Relaxed surfaces of In3O4 (Fd-3m)

Miller indices refer to the conventional cell with roughly a = 9.4 Å. A slab's termination, or an adsorbate's site, needn't be the most stable one. Unless it was free, the lattice is the bulk crystal's, which may come from another functional.

A (111) slab with In4 beyond the crystal's formula (28 In and 32 O atoms), relaxed in r2SCAN:
60
Lattice="6.5513 0 0 0 11.3472 0 0 0 26.3755" pbc="T T F"
In 1.638 1.493 7.278
In 1.638 8.499 7.664
In 4.913 2.817 7.789
In 1.638 4.706 8.327
In 4.913 10.415 8.288
O 3.41 3.697 9.437
O 6.417 3.697 9.437
O 1.638 6.719 9.375
O 0.111 9.398 9.4
O 3.165 9.398 9.4
O 1.638 0.997 9.544
O 4.913 1.08 9.475
O 4.913 6.604 9.609
In 4.913 4.732 10.541
In 0.007 7.56 10.479
In 3.269 7.56 10.479
In 1.638 10.387 10.484
In 3.301 1.913 10.583
In 6.526 1.913 10.583
O 1.638 8.506 11.768
O 0.135 0.071 11.859
O 3.14 0.071 11.859
O 1.638 2.705 11.893
O 4.913 2.84 11.865
O 3.382 5.738 11.89
O 6.445 5.738 11.89
O 4.913 8.371 11.864
In 4.913 10.389 12.412
In 1.638 4.744 12.513
In 1.638 0.946 13.188
In 4.913 6.619 13.188
In 1.638 8.495 13.863
In 4.913 2.85 13.963
O 0.135 1.82 14.517
O 3.14 1.82 14.517
O 4.913 4.868 14.511
O 3.382 7.5 14.485
O 6.445 7.5 14.485
O 4.913 10.398 14.51
O 1.638 10.533 14.482
O 1.638 4.732 14.608
In 4.913 8.507 15.835
In 3.301 11.325 15.792
In 6.526 11.325 15.792
In 1.638 2.851 15.891
In 0.007 5.679 15.896
In 3.269 5.679 15.896
O 1.638 0.894 16.831
O 4.913 6.635 16.766
O 4.913 0.811 16.901
O 3.41 9.541 16.939
O 6.417 9.541 16.939
O 0.111 3.84 16.976
O 3.165 3.84 16.976
O 1.638 6.52 17.001
In 1.638 8.532 18.049
In 4.913 2.823 18.088
In 4.913 10.421 18.586
In 1.638 4.739 18.711
In 1.638 0.398 19.097

A (111) slab with In3 beyond the crystal's formula (15 In and 16 O atoms), relaxed in r2SCAN:
31
Lattice="6.5513 0 0 -3.2756 5.6736 0 0 0 26.3755" pbc="T T F"
In 4.913 0.946 7.245
In 1.638 2.837 7.746
In -1.638 4.728 8.257
O 1.638 1.104 9.372
O 0.138 3.703 9.372
O 3.138 3.703 9.372
O 4.913 0.946 9.485
In 0.02 1.903 10.532
In 3.256 1.903 10.532
In 1.638 4.705 10.532
O 3.41 0.077 11.834
O 6.417 0.077 11.834
O 4.913 2.682 11.834
O 1.638 2.837 11.797
In -1.638 4.728 12.46
In 4.913 0.946 13.188
In 1.638 2.837 13.916
O -0.134 1.814 14.542
O 3.41 1.814 14.542
O 1.638 4.883 14.542
O -1.638 4.728 14.579
In -1.638 2.86 15.843
In -3.256 5.662 15.843
In -0.02 5.662 15.843
O 4.913 0.946 16.89
O 1.638 0.787 17.003
O -0.138 3.862 17.003
O 3.413 3.862 17.003
In 1.638 2.837 18.119
In -1.638 4.728 18.629
In 4.913 0.946 19.131

A (111) slab with In beyond the crystal's formula (13 In and 16 O atoms), relaxed in r2SCAN:
29
Lattice="6.5513 0 0 -3.2756 5.6736 0 0 0 25.0382" pbc="T T F"
In 1.638 2.837 7.026
In -1.638 4.728 7.756
O 1.638 1.075 8.724
O 0.112 3.718 8.724
O 3.164 3.718 8.724
O 4.913 0.946 8.952
In 0.002 1.892 9.843
In 3.274 1.892 9.843
In 1.638 4.726 9.843
O 1.638 2.837 11.097
O 3.382 0.062 11.218
O 6.445 0.062 11.218
O 4.913 2.714 11.218
In -1.638 4.728 11.84
In 4.913 0.946 12.519
In 1.638 2.837 13.198
O -0.107 1.83 13.82
O 3.382 1.83 13.82
O 1.638 4.851 13.82
O -1.638 4.728 13.941
In -1.638 2.839 15.196
In -3.274 5.673 15.196
In -0.002 5.673 15.196
O 4.913 0.946 16.086
O 1.638 0.816 16.314
O -0.112 3.847 16.314
O 3.388 3.847 16.314
In 1.638 2.837 17.282
In -1.638 4.728 18.012

A (111) slab with In8 beyond the crystal's formula (32 In and 32 O atoms), relaxed in r2SCAN:
64
Lattice="6.5513 0 0 0 11.3472 0 0 0 30.3873" pbc="T T F"
In 0.469 3.704 7.735
In 1.185 0.776 9.245
In 5.805 6.547 9.225
In 1.359 8.98 9.546
In 4.996 2.88 9.851
In 4.881 10.403 10.281
In 1.636 4.677 10.435
O 3.431 3.699 11.34
O 3.128 9.39 11.323
O 4.882 1.138 11.369
O 1.587 0.936 11.522
O 6.427 3.679 11.48
O 1.661 6.557 11.529
O 5.002 6.578 11.464
O 0.101 9.384 11.462
In 3.302 7.556 12.409
In 3.253 1.895 12.528
In 0.069 7.541 12.547
In 6.501 1.866 12.603
In 4.917 4.716 12.575
In 1.654 10.361 12.551
O 3.148 0.067 13.843
O 4.874 2.827 13.814
O 3.43 5.732 13.848
O 4.915 8.333 13.81
O 1.683 8.493 13.781
O 0.123 0.061 13.871
O 1.638 2.694 13.858
O 6.42 5.734 13.891
In 1.65 4.747 14.489
In 4.91 10.361 14.456
In 1.638 0.946 15.194
In 4.913 6.619 15.194
In 4.917 2.878 15.932
In 1.626 8.491 15.899
O 0.128 1.824 16.544
O 3.152 1.83 16.516
O 3.407 7.504 16.496
O 6.397 7.506 16.54
O 1.638 10.544 16.529
O 1.593 4.746 16.607
O 4.912 4.905 16.577
O 4.953 10.411 16.574
In 3.326 0.025 17.785
In 1.622 2.877 17.836
In 3.207 5.697 17.84
In 4.91 8.522 17.813
In 0.023 11.343 17.859
In 6.525 5.683 17.978
O 1.689 0.955 18.865
O 3.175 3.854 18.925
O 1.614 6.681 18.858
O 4.825 6.66 18.923
O 3.4 9.559 18.908
O 4.945 0.753 19.018
O 6.396 9.54 19.048
O 0.147 3.849 19.064
In 1.639 8.562 19.952
In 4.946 2.836 20.107
In 4.831 10.359 20.536
In 1.917 4.258 20.842
In 2.091 1.116 21.143
In 4.022 6.692 21.162
In 2.806 9.534 22.652

A (111) slab with In11 beyond the crystal's formula (23 In and 16 O atoms), relaxed in r2SCAN:
39
Lattice="6.5513 0 0 -3.2756 5.6736 0 0 0 34.3991" pbc="T T F"
In 3.286 1.902 8.65
In 0.13 1.91 9.179
In 1.697 4.627 9.189
In -1.596 4.717 9.354
In 4.594 1.147 11.285
In 1.706 2.797 11.771
In -1.623 4.72 12.344
O 0.145 3.699 13.343
O 1.639 1.097 13.36
O 3.146 3.707 13.36
O 4.902 0.954 13.508
In 0.009 1.902 14.53
In 1.634 4.717 14.528
In 3.255 1.904 14.563
O 3.406 0.076 15.847
O 6.415 0.08 15.841
O 4.913 2.687 15.848
O 1.631 2.842 15.772
In -1.642 4.731 16.491
In 4.913 0.946 17.2
In 1.642 2.834 17.908
O -0.13 1.815 18.552
O 3.412 1.812 18.558
O -1.631 4.723 18.627
O 1.638 4.878 18.551
In -3.255 5.661 19.836
In -1.634 2.847 19.871
In -0.009 5.663 19.869
O 4.925 0.937 20.891
O 1.636 0.795 21.039
O 3.405 3.858 21.039
O -0.145 3.865 21.056
In 1.623 2.845 22.055
In -1.706 4.768 22.628
In 5.233 0.744 23.114
In 1.596 2.848 25.045
In 4.855 2.937 25.21
In -0.13 5.654 25.22
In 3.265 5.662 25.749

A (111) slab with In11O2 beyond the crystal's formula (17 In and 10 O atoms), relaxed in r2SCAN:
27
Lattice="6.5513 0 0 -3.2756 5.6736 0 0 0 29.05" pbc="T T F"
In 1.391 4.75 8.565
In 0.624 0.629 8.749
In 3.134 2.082 8.994
In -1.012 3.543 9.746
O -0.037 1.695 10.625
In 4.913 0.36 11.257
In 1.827 2.355 11.714
In -1.418 4.323 12.476
O 1.85 0.708 13.276
O 0.422 3.28 13.266
O 5.144 0.557 13.386
O 3.421 3.338 13.387
In 0.225 1.501 14.525
In 3.5 1.492 14.528
In 1.872 4.334 14.521
O 1.859 2.443 15.663
O 0.313 5.326 15.661
O 5.138 2.22 15.784
O 3.377 5.371 15.773
In -1.396 4.335 16.574
In 5.236 0.539 17.336
In 2.147 2.54 17.793
O 0.189 1.824 18.425
In -0.924 3.591 19.303
In 1.541 4.949 20.057
In 0.78 0.72 20.303
In 3.379 2.118 20.488

A (111) slab with H added as an adsorbate (1 H, 24 In and 32 O atoms), relaxed in RPBE with the first 39 atoms held:
57
Lattice="6.7013 0 0 0 11.607 0 0 0 25.2831" pbc="T T F"
In 5.026 3.017 5.71
In 1.675 4.844 6.488
In 5.026 10.642 7.333
O 5.026 1.089 7.485
O 3.507 3.764 7.489
O 6.545 3.764 7.489
O 0.069 9.626 7.539
O 3.282 9.626 7.539
O 1.675 6.69 7.687
O 5.026 6.749 7.709
O 1.675 0.964 7.763
In 0.027 7.682 8.567
In 3.324 7.682 8.567
In 1.675 10.625 8.617
In 0.018 1.971 8.685
In 3.333 1.971 8.685
In 5.026 4.823 8.664
O 1.675 8.719 9.846
O 5.026 2.868 9.94
O 5.026 8.589 10.04
O 0.081 0.049 10.052
O 3.269 0.049 10.052
O 1.675 2.792 10.061
O 3.487 5.851 10.076
O 6.565 5.851 10.076
In 1.675 4.869 10.683
In 5.026 10.612 10.814
In 1.675 0.94 11.402
In 5.026 6.798 11.381
In 1.675 8.733 11.969
In 5.026 2.869 12.1
O 0.136 1.887 12.707
O 3.215 1.887 12.707
O 5.026 4.946 12.723
O 3.432 7.689 12.731
O 6.62 7.689 12.731
O 1.675 10.756 12.743
O 1.675 4.87 12.843
O 5.026 10.626 12.937
In 0.024 0.002 14.126
In 3.327 0.002 14.126
In 3.365 5.775 14.083
In 6.687 5.775 14.083
In 1.675 2.935 14.159
In 5.026 8.695 14.179
O 5.026 6.759 15.04
O 1.675 0.974 15.055
O 5.026 0.858 15.311
O 0.168 4.01 15.31
O 3.183 4.01 15.31
O 1.675 6.657 15.304
O 3.427 9.738 15.252
O 6.625 9.738 15.252
In 1.675 8.71 15.526
H 5.026 0.324 16.129
In 5.026 3.243 16.636
In 1.675 4.828 17.055

A (111) slab with H added as an adsorbate (1 H, 24 In and 32 O atoms), relaxed in RPBE with the first 39 atoms held:
57
Lattice="6.7013 0 0 0 11.607 0 0 0 25.2831" pbc="T T F"
In 5.026 3.017 5.71
In 1.675 4.844 6.488
In 5.026 10.642 7.333
O 5.026 1.089 7.485
O 3.507 3.764 7.489
O 6.545 3.764 7.489
O 0.069 9.626 7.539
O 3.282 9.626 7.539
O 1.675 6.69 7.687
O 5.026 6.749 7.709
O 1.675 0.964 7.763
In 0.027 7.682 8.567
In 3.324 7.682 8.567
In 1.675 10.625 8.617
In 0.018 1.971 8.685
In 3.333 1.971 8.685
In 5.026 4.823 8.664
O 1.675 8.719 9.846
O 5.026 2.868 9.94
O 5.026 8.589 10.04
O 0.081 0.049 10.052
O 3.269 0.049 10.052
O 1.675 2.792 10.061
O 3.487 5.851 10.076
O 6.565 5.851 10.076
In 1.675 4.869 10.683
In 5.026 10.612 10.814
In 1.675 0.94 11.402
In 5.026 6.798 11.381
In 1.675 8.733 11.969
In 5.026 2.869 12.1
O 0.136 1.887 12.707
O 3.215 1.887 12.707
O 5.026 4.946 12.723
O 3.432 7.689 12.731
O 6.62 7.689 12.731
O 1.675 10.756 12.743
O 1.675 4.87 12.843
O 5.026 10.626 12.937
In 6.689 0.027 14.125
In 1.698 2.91 14.077
In 3.351 5.824 14.095
In 0.046 5.866 14.112
In 4.956 8.696 14.16
In 3.315 11.541 14.269
O 5.04 6.755 15.035
O 1.645 0.997 15.056
O 5.025 0.953 15.162
O 3.419 9.669 15.236
O 0.137 3.942 15.282
O 3.252 3.924 15.291
O 1.719 6.513 15.338
O 6.583 9.757 15.335
In 5.05 2.926 15.797
H 6.096 10.024 16.138
In 2.01 8.646 16.644
In 1.687 4.923 17.073

A (111) slab with OH added as an adsorbate (1 H, 24 In and 33 O atoms), relaxed in RPBE with the first 39 atoms held:
58
Lattice="6.7013 0 0 0 11.607 0 0 0 25.2831" pbc="T T F"
In 5.026 3.017 5.71
In 1.675 4.844 6.488
In 5.026 10.642 7.333
O 5.026 1.089 7.485
O 3.507 3.764 7.489
O 6.545 3.764 7.489
O 0.069 9.626 7.539
O 3.282 9.626 7.539
O 1.675 6.69 7.687
O 5.026 6.749 7.709
O 1.675 0.964 7.763
In 0.027 7.682 8.567
In 3.324 7.682 8.567
In 1.675 10.625 8.617
In 0.018 1.971 8.685
In 3.333 1.971 8.685
In 5.026 4.823 8.664
O 1.675 8.719 9.846
O 5.026 2.868 9.94
O 5.026 8.589 10.04
O 0.081 0.049 10.052
O 3.269 0.049 10.052
O 1.675 2.792 10.061
O 3.487 5.851 10.076
O 6.565 5.851 10.076
In 1.675 4.869 10.683
In 5.026 10.612 10.814
In 1.675 0.94 11.402
In 5.026 6.798 11.381
In 1.675 8.733 11.969
In 5.026 2.869 12.1
O 0.136 1.887 12.707
O 3.215 1.887 12.707
O 5.026 4.946 12.723
O 3.432 7.689 12.731
O 6.62 7.689 12.731
O 1.675 10.756 12.743
O 1.675 4.87 12.843
O 5.026 10.626 12.937
In 1.676 2.912 14.115
In 0.007 5.83 14.066
In 3.344 5.83 14.066
In 5.025 8.713 14.212
In 0.013 11.578 14.191
In 3.337 11.578 14.191
O 5.025 6.746 15.042
O 1.675 0.992 15.07
O 5.026 0.933 15.181
O 0.099 3.963 15.249
O 3.252 3.963 15.248
O 3.384 9.69 15.22
O 6.666 9.69 15.22
O 1.677 6.625 15.288
In 5.026 2.945 15.557
In 1.674 8.71 15.863
In 1.673 5.487 17.407
O 1.654 7.934 17.809
H 1.705 8.531 18.571

A (111) slab with OH added as an adsorbate (1 H, 24 In and 33 O atoms), relaxed in RPBE with the first 39 atoms held:
58
Lattice="6.7013 0 0 0 11.607 0 0 0 25.2831" pbc="T T F"
In 5.026 3.017 5.71
In 1.675 4.844 6.488
In 5.026 10.642 7.333
O 5.026 1.089 7.485
O 3.507 3.764 7.489
O 6.545 3.764 7.489
O 0.069 9.626 7.539
O 3.282 9.626 7.539
O 1.675 6.69 7.687
O 5.026 6.749 7.709
O 1.675 0.964 7.763
In 0.027 7.682 8.567
In 3.324 7.682 8.567
In 1.675 10.625 8.617
In 0.018 1.971 8.685
In 3.333 1.971 8.685
In 5.026 4.823 8.664
O 1.675 8.719 9.846
O 5.026 2.868 9.94
O 5.026 8.589 10.04
O 0.081 0.049 10.052
O 3.269 0.049 10.052
O 1.675 2.792 10.061
O 3.487 5.851 10.076
O 6.565 5.851 10.076
In 1.675 4.869 10.683
In 5.026 10.612 10.814
In 1.675 0.94 11.402
In 5.026 6.798 11.381
In 1.675 8.733 11.969
In 5.026 2.869 12.1
O 0.136 1.887 12.707
O 3.215 1.887 12.707
O 5.026 4.946 12.723
O 3.432 7.689 12.731
O 6.62 7.689 12.731
O 1.675 10.756 12.743
O 1.675 4.87 12.843
O 5.026 10.626 12.937
In 1.675 2.912 14.116
In 0.005 5.829 14.072
In 3.343 5.831 14.06
In 5.029 8.712 14.209
In 0.015 11.576 14.192
In 3.339 11.578 14.189
O 5.022 6.746 15.045
O 1.677 0.991 15.069
O 5.027 0.931 15.18
O 0.1 3.96 15.244
O 3.254 3.964 15.244
O 3.392 9.691 15.219
O 6.67 9.686 15.221
O 1.672 6.632 15.287
In 5.029 2.944 15.548
In 1.681 8.715 15.867
In 1.795 5.525 17.417
O 1.711 7.995 17.845
H 2.292 8.473 18.458

A (111) slab (24 In and 32 O atoms), relaxed in RPBE with the first 39 atoms held:
56
Lattice="6.7013 0 0 0 11.607 0 0 0 25.2831" pbc="T T F"
In 5.026 3.017 5.71
In 1.675 4.844 6.488
In 5.026 10.642 7.333
O 5.026 1.089 7.485
O 3.507 3.764 7.489
O 6.545 3.764 7.489
O 0.069 9.626 7.539
O 3.282 9.626 7.539
O 1.675 6.69 7.687
O 5.026 6.749 7.709
O 1.675 0.964 7.763
In 0.027 7.682 8.567
In 3.324 7.682 8.567
In 1.675 10.625 8.617
In 0.018 1.971 8.685
In 3.333 1.971 8.685
In 5.026 4.823 8.664
O 1.675 8.719 9.846
O 5.026 2.868 9.94
O 5.026 8.589 10.04
O 0.081 0.049 10.052
O 3.269 0.049 10.052
O 1.675 2.792 10.061
O 3.487 5.851 10.076
O 6.565 5.851 10.076
In 1.675 4.869 10.683
In 5.026 10.612 10.814
In 1.675 0.94 11.402
In 5.026 6.798 11.381
In 1.675 8.733 11.969
In 5.026 2.869 12.1
O 0.136 1.887 12.707
O 3.215 1.887 12.707
O 5.026 4.946 12.723
O 3.432 7.689 12.731
O 6.62 7.689 12.731
O 1.675 10.756 12.743
O 1.675 4.87 12.843
O 5.026 10.626 12.937
In 1.676 2.901 14.057
In 0.018 5.868 14.069
In 3.334 5.867 14.07
In 0.02 11.544 14.218
In 3.331 11.544 14.218
In 5.026 8.72 14.26
O 5.026 6.728 15.046
O 1.676 1.01 15.054
O 5.026 0.953 15.169
O 3.358 9.662 15.208
O 6.695 9.661 15.207
O 0.132 3.965 15.293
O 3.219 3.966 15.295
O 1.676 6.569 15.334
In 5.025 2.95 15.585
In 1.676 8.709 16.138
In 1.672 4.932 17.087

A (111) slab with CO added as an adsorbate (1 C, 24 In and 33 O atoms), relaxed in RPBE with the first 39 atoms held:
58
Lattice="6.7013 0 0 0 11.607 0 0 0 25.2831" pbc="T T F"
In 5.026 3.017 5.71
In 1.675 4.844 6.488
In 5.026 10.642 7.333
O 5.026 1.089 7.485
O 3.507 3.764 7.489
O 6.545 3.764 7.489
O 0.069 9.626 7.539
O 3.282 9.626 7.539
O 1.675 6.69 7.687
O 5.026 6.749 7.709
O 1.675 0.964 7.763
In 0.027 7.682 8.567
In 3.324 7.682 8.567
In 1.675 10.625 8.617
In 0.018 1.971 8.685
In 3.333 1.971 8.685
In 5.026 4.823 8.664
O 1.675 8.719 9.846
O 5.026 2.868 9.94
O 5.026 8.589 10.04
O 0.081 0.049 10.052
O 3.269 0.049 10.052
O 1.675 2.792 10.061
O 3.487 5.851 10.076
O 6.565 5.851 10.076
In 1.675 4.869 10.683
In 5.026 10.612 10.814
In 1.675 0.94 11.402
In 5.026 6.798 11.381
In 1.675 8.733 11.969
In 5.026 2.869 12.1
O 0.136 1.887 12.707
O 3.215 1.887 12.707
O 5.026 4.946 12.723
O 3.432 7.689 12.731
O 6.62 7.689 12.731
O 1.675 10.756 12.743
O 1.675 4.87 12.843
O 5.026 10.626 12.937
In 1.675 2.915 14.122
In 3.367 5.77 14.095
In 6.685 5.771 14.096
In 3.377 0.05 14.216
In 6.674 0.051 14.216
In 5.026 8.722 14.163
O 5.026 6.776 15.02
O 1.675 0.986 15.076
O 5.026 1.043 15.095
O 3.42 9.715 15.245
O 6.633 9.715 15.245
O 0.164 3.982 15.3
O 3.186 3.981 15.3
O 1.675 6.652 15.288
In 1.676 8.701 15.524
In 5.026 2.886 16.32
In 1.675 4.747 17.044
C 1.7 8.893 18.215
O 1.725 9.169 19.316

A (111) slab with CO2H added as an adsorbate (1 C, 1 H, 24 In and 34 O atoms), relaxed in RPBE with the first 39 atoms held:
60
Lattice="6.7013 0 0 0 11.607 0 0 0 25.2831" pbc="T T F"
In 5.026 3.017 5.71
In 1.675 4.844 6.488
In 5.026 10.642 7.333
O 5.026 1.089 7.485
O 3.507 3.764 7.489
O 6.545 3.764 7.489
O 0.069 9.626 7.539
O 3.282 9.626 7.539
O 1.675 6.69 7.687
O 5.026 6.749 7.709
O 1.675 0.964 7.763
In 0.027 7.682 8.567
In 3.324 7.682 8.567
In 1.675 10.625 8.617
In 0.018 1.971 8.685
In 3.333 1.971 8.685
In 5.026 4.823 8.664
O 1.675 8.719 9.846
O 5.026 2.868 9.94
O 5.026 8.589 10.04
O 0.081 0.049 10.052
O 3.269 0.049 10.052
O 1.675 2.792 10.061
O 3.487 5.851 10.076
O 6.565 5.851 10.076
In 1.675 4.869 10.683
In 5.026 10.612 10.814
In 1.675 0.94 11.402
In 5.026 6.798 11.381
In 1.675 8.733 11.969
In 5.026 2.869 12.1
O 0.136 1.887 12.707
O 3.215 1.887 12.707
O 5.026 4.946 12.723
O 3.432 7.689 12.731
O 6.62 7.689 12.731
O 1.675 10.756 12.743
O 1.675 4.87 12.843
O 5.026 10.626 12.937
In 6.676 0.054 14.069
In 1.713 2.915 14.077
In 3.357 5.817 14.091
In 0.068 5.883 14.13
In 4.95 8.69 14.141
In 3.272 11.496 14.289
O 1.623 0.996 15.046
O 5.048 6.761 15.036
O 5.009 0.899 15.242
O 0.136 3.925 15.284
O 3.27 3.902 15.302
O 3.461 9.652 15.266
O 1.744 6.43 15.352
O 6.592 9.847 15.39
In 5.061 2.928 15.679
H 5.46 11.477 16.582
C 6.576 9.915 16.728
In 1.69 4.966 17.125
In 2.828 8.354 17.051
O 5.885 10.917 17.294
O 0.467 9.104 17.451

A (111) slab with CO2H added as an adsorbate (1 C, 1 H, 24 In and 34 O atoms), relaxed in RPBE with the first 39 atoms held:
60
Lattice="6.7013 0 0 0 11.607 0 0 0 25.2831" pbc="T T F"
In 5.026 3.017 5.71
In 1.675 4.844 6.488
In 5.026 10.642 7.333
O 5.026 1.089 7.485
O 3.507 3.764 7.489
O 6.545 3.764 7.489
O 0.069 9.626 7.539
O 3.282 9.626 7.539
O 1.675 6.69 7.687
O 5.026 6.749 7.709
O 1.675 0.964 7.763
In 0.027 7.682 8.567
In 3.324 7.682 8.567
In 1.675 10.625 8.617
In 0.018 1.971 8.685
In 3.333 1.971 8.685
In 5.026 4.823 8.664
O 1.675 8.719 9.846
O 5.026 2.868 9.94
O 5.026 8.589 10.04
O 0.081 0.049 10.052
O 3.269 0.049 10.052
O 1.675 2.792 10.061
O 3.487 5.851 10.076
O 6.565 5.851 10.076
In 1.675 4.869 10.683
In 5.026 10.612 10.814
In 1.675 0.94 11.402
In 5.026 6.798 11.381
In 1.675 8.733 11.969
In 5.026 2.869 12.1
O 0.136 1.887 12.707
O 3.215 1.887 12.707
O 5.026 4.946 12.723
O 3.432 7.689 12.731
O 6.62 7.689 12.731
O 1.675 10.756 12.743
O 1.675 4.87 12.843
O 5.026 10.626 12.937
In 5.072 8.667 13.988
In 3.402 0.165 14.099
In 1.657 2.932 14.144
In 6.66 5.703 14.116
In 3.356 5.759 14.129
In 6.689 0.077 14.209
O 5.028 6.813 15.02
O 1.705 0.954 15.077
O 5.021 0.925 15.163
O 0.141 3.935 15.306
O 3.163 3.976 15.299
O 1.623 6.605 15.331
O 6.449 9.741 15.39
O 3.373 9.559 15.539
In 1.316 8.524 15.915
In 5.005 2.802 16.534
H 5.421 9.979 16.605
C 3.571 9.546 16.858
In 1.662 4.619 17.102
O 4.727 9.88 17.362
O 2.608 9.182 17.609

A (111) slab with C added as an adsorbate (1 C, 24 In and 32 O atoms), relaxed in RPBE with the first 39 atoms held:
57
Lattice="6.7013 0 0 0 11.607 0 0 0 25.2831" pbc="T T F"
In 5.026 3.017 5.71
In 1.675 4.844 6.488
In 5.026 10.642 7.333
O 5.026 1.089 7.485
O 3.507 3.764 7.489
O 6.545 3.764 7.489
O 0.069 9.626 7.539
O 3.282 9.626 7.539
O 1.675 6.69 7.687
O 5.026 6.749 7.709
O 1.675 0.964 7.763
In 0.027 7.682 8.567
In 3.324 7.682 8.567
In 1.675 10.625 8.617
In 0.018 1.971 8.685
In 3.333 1.971 8.685
In 5.026 4.823 8.664
O 1.675 8.719 9.846
O 5.026 2.868 9.94
O 5.026 8.589 10.04
O 0.081 0.049 10.052
O 3.269 0.049 10.052
O 1.675 2.792 10.061
O 3.487 5.851 10.076
O 6.565 5.851 10.076
In 1.675 4.869 10.683
In 5.026 10.612 10.814
In 1.675 0.94 11.402
In 5.026 6.798 11.381
In 1.675 8.733 11.969
In 5.026 2.869 12.1
O 0.136 1.887 12.707
O 3.215 1.887 12.707
O 5.026 4.946 12.723
O 3.432 7.689 12.731
O 6.62 7.689 12.731
O 1.675 10.756 12.743
O 1.675 4.87 12.843
O 5.026 10.626 12.937
In 1.654 2.889 14.022
In 3.374 5.812 14.019
In 3.391 0.046 14.223
In 6.698 0.026 14.241
In 6.698 5.758 14.151
In 5.057 8.716 14.176
O 3.264 3.923 15.044
O 5.031 6.754 15.024
O 1.691 1.008 15.068
O 5.053 1.09 15.138
O 3.435 9.707 15.237
O 6.674 9.692 15.249
O 1.717 6.544 15.403
O 0.239 3.945 15.469
In 1.712 8.649 15.567
In 4.908 2.919 16.261
In 2.021 4.462 16.839
C 3.794 3.761 18.1

A (111) slab with C added as an adsorbate (1 C, 24 In and 32 O atoms), relaxed in RPBE with the first 39 atoms held:
57
Lattice="6.7013 0 0 0 11.607 0 0 0 25.2831" pbc="T T F"
In 5.026 3.017 5.71
In 1.675 4.844 6.488
In 5.026 10.642 7.333
O 5.026 1.089 7.485
O 3.507 3.764 7.489
O 6.545 3.764 7.489
O 0.069 9.626 7.539
O 3.282 9.626 7.539
O 1.675 6.69 7.687
O 5.026 6.749 7.709
O 1.675 0.964 7.763
In 0.027 7.682 8.567
In 3.324 7.682 8.567
In 1.675 10.625 8.617
In 0.018 1.971 8.685
In 3.333 1.971 8.685
In 5.026 4.823 8.664
O 1.675 8.719 9.846
O 5.026 2.868 9.94
O 5.026 8.589 10.04
O 0.081 0.049 10.052
O 3.269 0.049 10.052
O 1.675 2.792 10.061
O 3.487 5.851 10.076
O 6.565 5.851 10.076
In 1.675 4.869 10.683
In 5.026 10.612 10.814
In 1.675 0.94 11.402
In 5.026 6.798 11.381
In 1.675 8.733 11.969
In 5.026 2.869 12.1
O 0.136 1.887 12.707
O 3.215 1.887 12.707
O 5.026 4.946 12.723
O 3.432 7.689 12.731
O 6.62 7.689 12.731
O 1.675 10.756 12.743
O 1.675 4.87 12.843
O 5.026 10.626 12.937
In 1.675 2.904 14.067
In 3.363 5.774 14.095
In 6.689 5.774 14.095
In 3.368 0.042 14.21
In 6.683 0.042 14.21
In 5.026 8.712 14.169
O 5.026 6.759 15.021
O 1.675 0.996 15.071
O 5.026 1.08 15.108
O 3.414 9.716 15.238
O 6.637 9.716 15.238
O 0.156 3.937 15.252
O 3.195 3.937 15.252
O 1.675 6.604 15.341
In 1.675 8.676 15.494
In 5.026 2.933 16.137
In 1.675 4.582 17.084
C 5.026 4.096 18.044

A (111) slab with C added as an adsorbate (1 C, 24 In and 32 O atoms), relaxed in RPBE with the first 39 atoms held:
57
Lattice="6.7013 0 0 0 11.607 0 0 0 25.2831" pbc="T T F"
In 5.026 3.017 5.71
In 1.675 4.844 6.488
In 5.026 10.642 7.333
O 5.026 1.089 7.485
O 3.507 3.764 7.489
O 6.545 3.764 7.489
O 0.069 9.626 7.539
O 3.282 9.626 7.539
O 1.675 6.69 7.687
O 5.026 6.749 7.709
O 1.675 0.964 7.763
In 0.027 7.682 8.567
In 3.324 7.682 8.567
In 1.675 10.625 8.617
In 0.018 1.971 8.685
In 3.333 1.971 8.685
In 5.026 4.823 8.664
O 1.675 8.719 9.846
O 5.026 2.868 9.94
O 5.026 8.589 10.04
O 0.081 0.049 10.052
O 3.269 0.049 10.052
O 1.675 2.792 10.061
O 3.487 5.851 10.076
O 6.565 5.851 10.076
In 1.675 4.869 10.683
In 5.026 10.612 10.814
In 1.675 0.94 11.402
In 5.026 6.798 11.381
In 1.675 8.733 11.969
In 5.026 2.869 12.1
O 0.136 1.887 12.707
O 3.215 1.887 12.707
O 5.026 4.946 12.723
O 3.432 7.689 12.731
O 6.62 7.689 12.731
O 1.675 10.756 12.743
O 1.675 4.87 12.843
O 5.026 10.626 12.937
In 3.407 0.103 14.113
In 6.645 0.103 14.113
In 1.675 2.915 14.146
In 0.002 5.747 14.128
In 3.348 5.747 14.128
In 5.026 8.663 14.203
O 1.675 0.884 15.045
O 5.026 6.695 15.071
O 5.026 0.855 15.212
O 0.161 3.913 15.299
O 3.189 3.913 15.299
O 1.675 6.566 15.29
In 5.026 2.81 16.531
In 1.675 8.185 16.749
In 1.675 4.645 17.021
O 3.851 10.932 19.339
C 5.026 10.939 19.337
O 6.201 10.932 19.339
